Relaxed point defects in LaBiS2O (P4/nmm)

Each is one defect in a periodic cell, named by the atoms that it adds and removes. Nearby atoms may have rearranged, and its site needn't be the most stable one. Unless it was free, the lattice is the bulk crystal's, which may come from another functional.

One interstitial H atom (Bi16HLa16O16S32, charge +1), loosely relaxed in r2SCAN+rVV10:
81
Lattice="8.0612 8.0612 0 -8.0612 8.0612 0 0 0 13.9755" pbc="T T T"
O 1.042 3.015 0.008
O -1.008 5.043 0.014
O -7.018 7.062 0.007
O 1.002 7.062 0.004
O 5.046 7.062 0.021
O -1.028 9.069 0.013
O 3.023 9.068 0.024
O 1.002 11.075 0.003
O 5.046 11.074 0.02
O -1.009 13.094 0.014
O -0.989 1.007 0.063
La -3.007 9.069 1.222
La -3.019 5.027 1.267
La 1.007 5.042 1.258
La 5.042 5.048 1.268
La 1.001 9.068 1.27
La 5.026 9.068 1.289
La 1.008 13.094 1.257
La 0.917 1.008 1.368
S -1.022 3.033 2.691
S 3.006 7.044 2.677
S 7.04 7.042 2.69
S -5.055 7.082 2.651
S -1.042 7.066 2.658
S -5.055 11.054 2.65
S -1.041 11.071 2.658
S 3.006 11.092 2.677
Bi -1.094 3.03 5.197
Bi 2.947 3.021 5.155
Bi 6.968 7.046 5.198
Bi -5.114 7.053 5.156
Bi -1.09 7.058 5.158
Bi 2.94 7.052 5.175
Bi -1.09 11.078 5.16
Bi 2.94 11.084 5.176
S -2.919 5.038 5.456
S 1.114 5.031 5.452
S -6.944 9.069 5.478
S -2.919 9.068 5.467
S 1.106 9.068 5.453
S 5.142 9.068 5.462
S -2.919 13.099 5.457
S 1.114 13.106 5.452
S -1.104 3.018 8.526
S 2.922 3.022 8.547
S -1.108 7.043 8.521
S -5.139 7.054 8.549
S 2.917 7.056 8.524
S 6.957 7.057 8.528
S -1.108 11.093 8.52
S 2.917 11.08 8.523
Bi -2.927 5.021 8.79
Bi 1.098 5.05 8.795
Bi -6.927 9.07 8.821
Bi -2.928 9.07 8.819
Bi 1.098 9.07 8.811
Bi 5.128 9.07 8.825
Bi -2.927 13.113 8.789
Bi 1.098 13.085 8.795
S -2.974 4.992 11.299
S 1.004 5.074 11.3
S 5.087 5.085 11.298
S -7.024 9.067 11.347
S -3.026 9.068 11.314
S 1.011 9.067 11.311
S 5.079 9.068 11.325
S 1.006 13.066 11.301
La 3.057 3.21 12.63
La -5.001 6.864 12.632
La -1.002 7.051 12.725
La 3.03 7.094 12.728
La 3.031 11.043 12.728
La -1 11.086 12.723
La -0.99 3.018 12.756
La -0.991 15.119 12.757
H -5.875 9.075 13.161
O -5.137 9.069 13.817
O 3.033 5.071 13.966
O -3.065 7.06 13.959
O -3.065 11.077 13.956
O 3.033 13.065 13.967

One interstitial H atom (Bi16HLa16O16S32, charge -1), relaxed in r2SCAN+rVV10:
81
Lattice="8.0612 8.0612 0 -8.0612 8.0612 0 0 0 13.9755" pbc="T T T"
La 0.996 1.007 1.225
La -3.031 5.038 1.225
La 0.999 5.037 1.227
La 5.03 5.037 1.226
La -3.027 9.067 1.228
La 1.002 9.067 1.22
La 5.029 9.068 1.219
La 1 13.099 1.227
S 3.01 3.03 2.625
S -5.052 7.046 2.625
S 3.015 7.061 2.646
S 3.015 11.075 2.646
S -1.017 3.017 2.651
S -1.022 7.054 2.652
S 7.044 7.059 2.65
S -1.022 11.081 2.652
Bi 2.952 3.034 5.134
Bi -5.108 7.041 5.134
Bi 2.948 7.059 5.15
Bi 2.949 11.078 5.15
Bi -1.065 3.017 5.159
Bi -1.098 7.056 5.159
Bi 6.996 7.059 5.159
Bi -1.098 11.082 5.159
S -2.903 5.018 5.405
S 1.101 5.063 5.381
S -6.914 9.069 5.435
S -2.945 9.069 5.413
S 1.108 9.069 5.416
S 5.16 9.068 5.433
S -2.903 13.119 5.407
S 1.102 13.075 5.383
S 3.008 3.37 8.284
S -5.055 6.711 8.287
S -0.895 3.025 8.467
S -1.166 7.056 8.472
S 3.007 7.179 8.472
S 2.999 10.963 8.474
S -1.164 11.08 8.471
S -0.898 15.122 8.465
Bi 0.998 5.092 8.747
Bi 0.998 13.046 8.748
Bi -2.975 5 8.751
Bi -3.15 9.072 8.844
Bi 1.01 9.07 8.774
Bi 5.124 9.068 8.774
Bi -2.973 13.141 8.753
Bi -6.853 9.069 8.851
H -5.012 9.071 9.514
S 0.941 1.007 11.346
S -3.035 5.046 11.268
S 1.015 5.03 11.263
S 5.027 5.028 11.27
S -2.962 9.069 11.345
S 1.007 9.068 11.275
S 5.04 9.069 11.273
S 1.016 13.106 11.264
La -1.02 3.026 12.696
La 3.016 3.02 12.709
La -1.011 7.047 12.695
La 3.016 7.049 12.689
La 7.042 7.049 12.695
La -5.047 7.055 12.708
La -1.009 11.087 12.698
La 3.016 11.087 12.69
O 1.003 7.05 13.947
O 5.026 7.051 13.948
O 3.016 9.068 13.941
O 1.004 11.085 13.95
O 5.026 11.085 13.948
O 0.995 3.026 13.953
O -1.015 5.038 13.956
O 3.016 5.039 13.95
O -3.028 7.051 13.953
O -5.045 9.068 13.964
O -1.008 9.067 13.958
O 7.04 9.068 13.957
O -3.027 11.085 13.954
O -1.015 13.098 13.956
O 3.016 13.098 13.95
O 0.995 15.11 13.953
